Relaxed structures: BaCa2As2O8

One point defect at a time was put into BaCa2As2O8: O vacancy (2-fold site); Ca vacancy; As vacancy. The perfect cell has 26 atoms. Its lattice was held, and the atoms relaxed.

BaCa2As2O8 (R-3), relaxed in r2SCAN (VASP):
{"group": "R-3", "cell": {"a": 5.544, "c": 19.909}, "sites": [["As", "6c", 0, 0, 0.411], ["Ba", "3a", 0, 0, 0], ["Ca", "6c", 0, 0, 0.2008], ["O", "6c", 0, 0, 0.326], ["O", "18f", 0.0105, 0.5854, 0.227]]}

BaCa2As2O8 (R-3), relaxed in PBEsol (VASP):
{"group": "R-3", "cell": {"a": 5.526, "c": 19.807}, "sites": [["As", "6c", 0, 0, 0.411], ["Ba", "3a", 0, 0, 0], ["Ca", "6c", 0, 0, 0.201], ["O", "6c", 0, 0, 0.325], ["O", "18f", 0.0069, 0.5856, 0.2269]]}

A neutral O vacancy (2-fold site) in BaCa2As2O8 (R-3), 26-atom cell, relaxed in r2SCAN (VASP):
25
Lattice="-5.5441 0 0 -2.772 -4.8013 0 0 3.2009 13.2728" pbc="T T T"
As -2.772 -1.6 1.536
O -3.347 -3.128 2.067
O -1.162 -1.335 2.067
O -3.807 -0.339 2.067
Ca -5.544 -3.201 2.869
Ca -5.544 0 4.044
O -7.218 -2.769 4.513
O -4.333 -1.967 4.513
O -2.309 -0.065 4.513
As -2.772 -1.6 5.113
O -5.544 0 6.472
Ba -2.772 1.6 6.689
O -2.772 -1.6 6.785
As -5.544 0 8.179
O -6.006 -1.551 8.714
O -3.969 0.375 8.714
O -1.112 1.176 8.714
Ca -2.772 -1.6 9.378
Ca -2.772 1.6 10.6
O -4.443 -1.166 11.115
O -7.105 -0.37 11.115
O -5.085 1.537 11.115
As -5.544 0 11.86
Ba -2.772 -1.6 13.141
O -2.772 1.6 13.123

A neutral O vacancy (2-fold site) in BaCa2As2O8 (R-3), 26-atom cell, relaxed in PBEsol (VASP):
25
Lattice="-5.5256 0 0 -2.7628 -4.7853 0 0 3.1902 13.2049" pbc="T T T"
As -2.763 -1.595 1.528
O -3.348 -3.135 2.054
O -1.137 -1.332 2.054
O -3.804 -0.318 2.054
Ca -5.526 -3.19 2.852
Ca -5.526 0 4.03
O -7.185 -2.777 4.486
O -4.338 -1.959 4.486
O -2.29 -0.049 4.486
As -2.763 -1.595 5.089
O -5.526 0 6.422
Ba -2.763 1.595 6.657
O -2.763 -1.595 6.771
As -5.526 0 8.14
O -5.997 -1.564 8.674
O -3.935 0.374 8.674
O -1.119 1.19 8.674
Ca -2.763 -1.595 9.338
Ca -2.763 1.595 10.55
O -4.42 -1.181 11.058
O -7.101 -0.367 11.058
O -5.056 1.548 11.058
As -5.526 0 11.808
O -2.763 1.595 13.035
Ba -2.763 -1.595 13.069

A neutral Ca vacancy in BaCa2As2O8 (R-3), 26-atom cell, spin-polarized, relaxed in r2SCAN (VASP):
25
Lattice="-5.5441 0 0 -2.772 -4.8013 0 0 3.2009 13.2728" pbc="T T T"
O -5.544 -3.201 0.072
As -2.772 -1.6 1.508
O -2.942 -3.176 2.114
O -1.323 -0.959 2.114
O -4.052 -0.666 2.114
Ca -5.544 0 3.872
O -7.284 -2.821 4.643
O -4.345 -1.884 4.643
O -2.231 -0.097 4.643
As -2.772 -1.6 5.201
O -5.544 0 6.5
Ba -5.544 -3.201 6.607
O -2.772 -1.6 6.899
As -5.544 0 8.188
O -5.974 -1.557 8.749
O -3.981 0.406 8.749
O -1.133 1.15 8.749
Ca -2.772 -1.6 9.289
Ca -2.772 1.6 10.591
O -4.421 -1.165 11.1
O -7.114 -0.39 11.1
O -5.097 1.555 11.1
As -5.544 0 11.662
O -2.772 1.6 13.091
Ba -2.772 -1.6 13.249

A neutral Ca vacancy in BaCa2As2O8 (R-3), 26-atom cell, spin-polarized, relaxed in PBEsol (VASP):
25
Lattice="-5.5256 0 0 -2.7628 -4.7853 0 0 3.1902 13.2049" pbc="T T T"
O -5.526 -3.19 0.082
As -2.763 -1.595 1.525
O -2.813 -3.2 2.092
O -1.348 -0.836 2.092
O -4.128 -0.749 2.092
Ca -5.526 0 3.833
O -7.254 -2.831 4.62
O -4.35 -1.872 4.62
O -2.209 -0.082 4.62
As -2.763 -1.595 5.178
O -5.526 0 6.454
Ba -5.526 -3.19 6.57
O -2.763 -1.595 6.889
As -5.526 0 8.15
O -5.963 -1.57 8.712
O -3.947 0.406 8.712
O -1.141 1.164 8.712
Ca -2.763 -1.595 9.241
Ca -2.763 1.595 10.538
O -4.398 -1.183 11.036
O -7.113 -0.385 11.036
O -5.065 1.568 11.036
As -5.526 0 11.597
O -2.763 1.595 13.015
Ba -2.763 -1.595 13.193

A neutral As vacancy in BaCa2As2O8 (R-3), 26-atom cell, spin-polarized, relaxed in r2SCAN (VASP) (doubtful: the cell, or its vacuum, may be too small for this result):
25
Lattice="-5.5441 0 0 -2.772 -4.8013 0 0 3.2009 13.2728" pbc="T T T"
O -5.415 -3.355 0.066
As -2.758 -1.613 1.579
O -3.984 -0.532 2.037
O -1.238 -1.12 2.16
Ca -5.492 -3.199 2.277
O -3.11 -3.146 2.256
Ca -5.658 0.047 4.045
O -2.623 0.31 4.317
O -6.247 -3.309 4.398
O -5.325 -2.172 4.393
O -5.679 0.373 6.41
Ba -2.521 1.484 6.796
O -3.739 -0.993 7.427
As -5.352 -0.071 8.047
O -6.052 -1.541 8.615
O -0.918 1.079 8.817
O -3.931 0.534 8.902
Ca -2.678 -1.682 9.373
Ca -2.655 1.549 10.588
O -4.378 -1.222 11.073
O -7.054 -0.431 11.164
O -4.999 1.529 11.232
As -5.472 -0.048 11.652
O -2.654 1.437 13.167
Ba -2.78 -1.563 13.262

A neutral As vacancy in BaCa2As2O8 (R-3), 26-atom cell, spin-polarized, relaxed in PBEsol (VASP) (doubtful: the cell, or its vacuum, may be too small for this result):
25
Lattice="-5.5256 0 0 -2.7628 -4.7853 0 0 3.1902 13.2049" pbc="T T T"
O -5.376 -3.358 0.08
As -2.751 -1.607 1.565
O -3.978 -0.507 2.022
O -1.213 -1.123 2.145
Ca -5.478 -3.183 2.273
O -3.117 -3.147 2.253
Ca -5.678 0.032 4.026
O -2.59 0.308 4.295
O -6.221 -3.324 4.384
O -5.333 -2.166 4.39
O -5.683 0.379 6.347
Ba -2.503 1.474 6.768
O -3.74 -0.965 7.395
As -5.324 -0.084 7.988
O -6.052 -1.554 8.565
O -0.907 1.088 8.773
O -3.905 0.55 8.883
Ca -2.671 -1.673 9.312
Ca -2.636 1.548 10.551
O -4.349 -1.232 11.007
O -7.044 -0.428 11.104
O -4.965 1.548 11.177
As -5.447 -0.044 11.587
O -2.631 1.411 13.076
Ba -2.779 -1.539 13.196
